Relaxed surfaces of SbNa3O4 (P2/c)

Miller indices refer to the conventional cell with roughly a = 5.8 Å, b = 6.6 Å, c = 5.4 Å, beta = 109.4°. A slab's termination, or an adsorbate's site, needn't be the most stable one. Unless it was free, the lattice is the bulk crystal's, which may come from another functional.

A (10-1) slab (18 Na, 24 O and 6 Sb atoms), relaxed in r2SCAN:
48
Lattice="6.4731 0 0 0 6.5673 0 0 0 26.7089" pbc="T T F"
O 5.89 6.078 7.295
Na 3.936 0.783 7.416
O 2.025 2.151 7.388
Na 3.849 3.875 7.549
Na 0.633 4.122 7.53
Sb 0.622 0.904 7.792
O 5.7 2.272 7.761
O 2.153 5.963 7.933
O 0.766 0.691 9.769
O 3.628 4.362 9.802
Na 2.198 2.543 9.937
Na 5.371 2.676 9.945
Sb 2.219 5.702 9.925
Na 5.429 5.758 9.896
O 0.784 4.397 10.001
O 3.624 0.639 10.177
O 2.252 5.92 11.967
O 5.085 2.194 12.135
Na 0.432 0.824 12.203
Sb 3.67 0.865 12.215
Na 0.439 3.963 12.207
Na 3.67 4.039 12.221
O 2.252 2.189 12.301
O 5.098 5.933 12.453
O 3.712 0.634 14.256
O 0.085 4.378 14.408
Na 5.14 2.528 14.488
Na 1.898 2.604 14.502
Na 1.904 5.743 14.506
Sb 5.139 5.703 14.493
O 3.725 4.374 14.574
O 0.084 0.647 14.742
O 5.186 5.928 16.532
O 1.553 2.171 16.708
Na 3.381 0.81 16.813
Sb 0.117 0.866 16.784
Na 3.439 3.891 16.764
Na 0.138 4.024 16.772
O 5.182 2.205 16.907
O 1.571 5.876 16.94
O 0.183 0.604 18.776
O 3.11 4.295 18.948
Sb 1.715 5.663 18.916
Na 1.703 2.445 19.179
Na 4.961 2.692 19.16
O 0.311 4.416 19.32
Na 4.874 5.784 19.293
O 2.92 0.489 19.414

A (010) slab (12 Na, 16 O and 4 Sb atoms), relaxed in r2SCAN:
32
Lattice="5.4262 0 0 -1.923 5.4432 0 0 0 26.6091" pbc="T T F"
Na 1.357 0 7.524
Na 3.108 2.722 7.718
O 4.785 1.231 7.846
O 1.431 4.213 7.846
Sb 4.07 0 9.134
Na 0.395 2.722 9.168
O 2.322 1.086 9.371
O -1.531 4.357 9.371
O 5.049 1.057 10.659
O 1.167 4.386 10.659
Sb 1.357 0 10.885
Na 3.108 2.722 10.868
O 2.054 1.239 12.208
O -1.264 4.205 12.208
Na 4.07 0 12.549
Na 0.395 2.722 12.614
Na 3.108 2.722 13.995
Na 1.357 0 14.06
O 4.768 1.239 14.401
O 1.449 4.205 14.401
Sb 4.07 0 15.724
Na 0.395 2.722 15.741
O 2.336 1.057 15.95
O -1.546 4.386 15.95
O 5.035 1.086 17.239
O 1.182 4.357 17.239
Na 3.108 2.722 17.441
Sb 1.357 0 17.476
O 2.072 1.231 18.763
O -1.282 4.213 18.763
Na 0.395 2.722 18.892
Na 4.07 0 19.085

A (011) slab (18 Na, 24 O and 6 Sb atoms), relaxed in r2SCAN:
48
Lattice="5.773 0 0 1.8075 8.325 0 0 0 26.1537" pbc="T T F"
Na 6.029 2.702 7.443
O 0.929 0.401 7.493
Na 4.006 6.818 7.452
O 5.208 4.892 7.825
O 4.343 1.566 8.547
Na 3.405 3.85 8.587
O 2.005 6.269 8.66
Sb 7.16 8.252 8.745
Na 2.329 1.179 9.401
O 1.351 3.533 9.429
Sb 6.2 5.253 9.426
O 5.499 7.261 9.351
O 0.455 0.281 10.41
Na 5.292 2.402 10.557
O 4.614 4.646 10.634
Na 3.299 6.567 10.58
O 6.883 5.648 11.359
Na 2.388 3.692 11.538
Na 6.173 7.954 11.653
O 3.471 1.747 11.955
Na 1.507 0.763 12.461
O 4.386 6.763 12.532
Sb 5.32 5.063 12.558
O 6.007 3.106 12.687
O 3.732 4.111 13.467
O 5.353 0.454 13.622
Sb 4.418 2.154 13.596
Na 2.459 6.454 13.693
O 6.267 5.47 14.198
Na 5.373 7.589 14.501
Na 1.578 3.525 14.616
O 2.856 1.569 14.795
O 5.124 2.572 15.52
Na 0.666 0.65 15.573
Na 4.446 4.815 15.597
O 3.511 6.936 15.744
Sb 3.538 1.964 16.728
O 2.615 3.684 16.724
Na 1.636 6.038 16.753
O 6.047 8.281 16.803
Sb 4.386 7.29 17.409
O 1.96 0.948 17.494
Na 6.333 3.367 17.567
O 5.395 5.651 17.606
O 4.53 2.326 18.329
Na 5.732 0.399 18.702
Na 3.709 4.515 18.71
O 3.036 6.817 18.661
